Relaxed structures from a DFT study of the aqueous equilibrium [Cu(H2O)4]⁺ ⇌ [Cu(OH)(H2O)] + 2 H2O + H⁺

They can include metastable forms and fragments. Learned potentials proposed many of the starting structures.

A dissolved species (1 Cu, 4 H and 2 O atoms, charge +1, singlet), relaxed in B3LYP-D4 in a continuum of water:
7
pbc="F F F"
Cu 0.023 0.074 0.069
O 1.861 0.098 -0.46
O -1.791 0.136 0.676
H -2.299 0.924 0.416
H 2.489 -0.289 0.175
H -2.346 -0.628 0.442
H 2.061 -0.315 -1.318

A dissolved species (1 Cu, 6 H and 3 O atoms, charge +1, singlet), relaxed in B3LYP-D4 in a continuum of water:
10
pbc="F F F"
Cu 0.048 -0.5 0.092
O -0.21 1.355 -1.096
O -1.83 -1.079 0.335
O 2.023 -0.655 0.119
H -0.978 1.89 -0.838
H 0.543 1.966 -1.058
H -2.018 -1.633 1.11
H -2.482 -0.358 0.365
H 2.495 0.195 0.135
H 2.41 -1.182 0.837

A dissolved species (1 Cu, 8 H and 4 O atoms, charge +1, singlet), relaxed in B3LYP-D4 in a continuum of water:
13
pbc="F F F"
Cu 0.018 0.067 -0.002
O -1.017 -0.185 1.875
O -1.084 1.65 -0.997
O 1.975 0.814 0.409
O -0.09 -1.675 -1.222
H 2.662 0.445 -0.168
H -1.97 -0.017 1.805
H -1.401 1.393 -1.877
H 0.769 -2.099 -1.377
H -0.952 -1.085 2.233
H -0.547 2.444 -1.152
H 2.281 0.623 1.31
H -0.643 -2.375 -0.838

A dissolved species with 12 outer waters (1 Cu, 32 H and 16 O atoms, charge +1, singlet), relaxed in B3LYP-D4 in a continuum of water:
49
pbc="F F F"
Cu -0.73 -0.134 0.27
O -1.973 -0.95 1.857
O -1.29 1.454 -0.919
O 1.118 0.267 1.347
O -0.395 -2.119 -0.621
H 1.85 -0.168 0.841
H -2.74 -0.355 2.066
H -1.656 1.137 -1.788
H 0.43 -2.518 -0.24
H -2.342 -1.788 1.503
H -0.483 1.985 -1.14
H 1 -0.235 2.189
H -1.144 -2.67 -0.303
O -2.196 0.425 -3.235
H -1.458 -0.225 -3.348
H -2.125 1.027 -3.992
O 0.191 -1.064 3.551
H -0.657 -1.127 3.048
H 0.464 -1.98 3.706
O 2.082 0.354 -2.545
H 1.694 1.2 -2.228
H 1.318 -0.206 -2.809
O -3.918 0.844 2.378
H -4.807 0.549 2.131
H -3.694 1.566 1.735
O -2.613 -3.329 0.547
H -2.518 -4.179 1.006
H -3.429 -3.412 0.027
O 1.047 2.714 -1.435
H 1.077 3.569 -1.89
H 1.506 2.845 -0.567
O 3.129 -0.662 -0.245
H 3.802 -0.002 0.043
H 2.775 -0.32 -1.108
O -3.097 2.784 0.647
H -2.462 2.342 0.029
H -3.785 3.161 0.077
O 2.251 2.692 1.014
H 2.067 3.374 1.678
H 1.773 1.876 1.311
O 4.708 1.471 0.564
H 3.918 2.007 0.807
H 5.197 1.35 1.392
O 1.959 -3.065 0.349
H 2.496 -2.249 0.207
H 1.935 -3.184 1.31
O -0.089 -1.302 -3.16
H 0.037 -2.029 -3.788
H -0.223 -1.722 -2.27

A dissolved species with 12 outer waters (1 Cu, 32 H and 16 O atoms, charge +1, singlet), relaxed in B3LYP-D4 in a continuum of water:
49
pbc="F F F"
Cu -0.432 0.161 -0.362
O -1.483 -0.202 1.376
O -0.809 1.95 -1.556
O 1.743 0.471 -0.138
O -0.465 -1.386 -1.902
H 1.841 1.441 -0.277
H -2.421 0.122 1.313
H -0.853 1.602 -2.481
H 0.443 -1.765 -1.826
H -1.5 -1.178 1.547
H 0.017 2.474 -1.465
H 1.997 0.295 0.799
H -1.088 -2.106 -1.625
O 4.269 -2.912 -2.71
H 5.115 -2.561 -2.39
H 4.241 -2.661 -3.647
O -1.173 -2.872 1.594
H -1.415 -3.402 2.368
H -0.175 -2.88 1.546
O -3.878 0.993 1.173
H -4.474 0.621 0.505
H -3.509 1.815 0.763
O 1.498 -2.736 1.388
H 1.736 -2.59 0.443
H 1.749 -1.896 1.832
O -2.102 -3.335 -0.944
H -3.041 -3.098 -0.983
H -1.85 -3.242 0.007
O -1.013 0.482 -3.834
H -0.301 0.534 -4.489
H -0.794 -0.298 -3.27
O 2.095 -2.022 -1.255
H 2.882 -2.294 -1.781
H 2.221 -1.08 -1.008
O 1.435 3.167 -0.525
H 2.019 3.912 -0.73
H 0.92 3.421 0.289
O -0.172 3.615 1.608
H -1.047 3.527 1.169
H -0.106 2.822 2.188
O -0.026 1.255 3.114
H -0.636 0.699 2.561
H -0.408 1.264 4.005
O 2.154 -0.231 2.475
H 1.428 0.317 2.866
H 2.956 -0.027 2.978
O -2.547 3.146 0.136
H -3.022 3.904 -0.236
H -2.018 2.763 -0.608

A dissolved species with 12 outer waters (1 Cu, 30 H and 15 O atoms, charge +1, singlet), relaxed in B3LYP-D4 in a continuum of water:
46
pbc="F F F"
Cu 0.308 0.904 0.093
O 0.312 2.16 -1.469
O -1.433 0.494 1.094
O 1.879 -0.158 0.838
H -0.431 2.814 -1.392
H 1.166 2.664 -1.479
H -1.431 0.088 1.995
H -2.203 1.105 0.993
H 2.731 0.306 0.647
H 1.823 -0.349 1.815
O -3.48 2.043 0.269
H -4.194 2.396 0.822
H -3.893 1.34 -0.301
O -2.311 -1.657 -0.398
H -1.952 -0.883 0.097
H -1.645 -1.831 -1.11
O -1.198 -1.018 3.319
H -1.462 -1.867 2.874
H -1.751 -0.942 4.112
O -1.842 3.763 -1.132
H -2.284 4.018 -1.956
H -2.489 3.186 -0.659
O -4.385 -0.031 -1.236
H -4.317 0.133 -2.189
H -3.674 -0.688 -1.035
O 4.04 1.098 -0.205
H 4.886 1.223 0.252
H 4.203 0.41 -0.905
O -1.805 -3.203 1.829
H -2.044 -2.752 0.98
H -2.594 -3.707 2.08
O -0.406 -2.036 -2.331
H 0.465 -2.132 -1.874
H -0.507 -2.844 -2.857
O 2.77 3.283 -1.316
H 3.194 3.494 -2.162
H 3.294 2.533 -0.944
O 1.515 -0.669 3.433
H 0.543 -0.848 3.473
H 1.938 -1.484 3.741
O 4.161 -0.831 -2.107
H 4.955 -1.387 -2.106
H 3.438 -1.411 -1.77
O 2.001 -2.168 -0.993
H 2.185 -3.03 -0.589
H 1.923 -1.53 -0.239

A dissolved species with 12 outer waters (1 Cu, 30 H and 15 O atoms, charge +1, singlet), relaxed in B3LYP-D4 in a continuum of water:
46
pbc="F F F"
Cu 0.302 -0.265 0.89
O 0.392 1.8 -0.02
O -1.605 -0.673 0.906
O 2.238 -0.499 1.025
H -0.276 2.481 0.224
H 1.296 2.142 0.153
H -1.785 -1.538 1.357
H -2.189 0.041 1.296
H 2.693 0.373 0.93
H 2.498 -0.91 1.895
O 2.693 -1.811 3.312
H 1.938 -2.453 3.305
H 2.549 -1.261 4.097
O -2.481 2.777 -2.271
H -1.74 2.154 -2.473
H -2.381 3.505 -2.903
O -1.816 -1.323 -1.753
H -2.72 -1.268 -2.102
H -1.88 -1.028 -0.813
O 3.999 1.699 -2.175
H 4.752 1.091 -2.227
H 3.292 1.281 -2.731
O -3.088 1.339 1.778
H -2.685 2.114 1.312
H -2.984 1.528 2.723
O -0.388 0.977 -2.498
H -0.862 0.132 -2.319
H -0.044 1.26 -1.614
O 2.036 0.542 -3.692
H 2.001 0.907 -4.589
H 1.132 0.691 -3.314
O 0.689 -3.667 3.171
H -0.166 -3.495 2.708
H 0.441 -4.064 4.02
O -1.666 -3.2 1.78
H -2.459 -3.631 2.135
H -1.551 -3.555 0.858
O -1.864 3.307 0.323
H -1.948 4.246 0.548
H -2.14 3.223 -0.629
O -1.22 -3.888 -0.806
H -1.451 -3.045 -1.262
H -1.805 -4.556 -1.194
O 3.098 1.996 0.355
H 3.667 2.61 0.842
H 3.485 1.916 -0.558
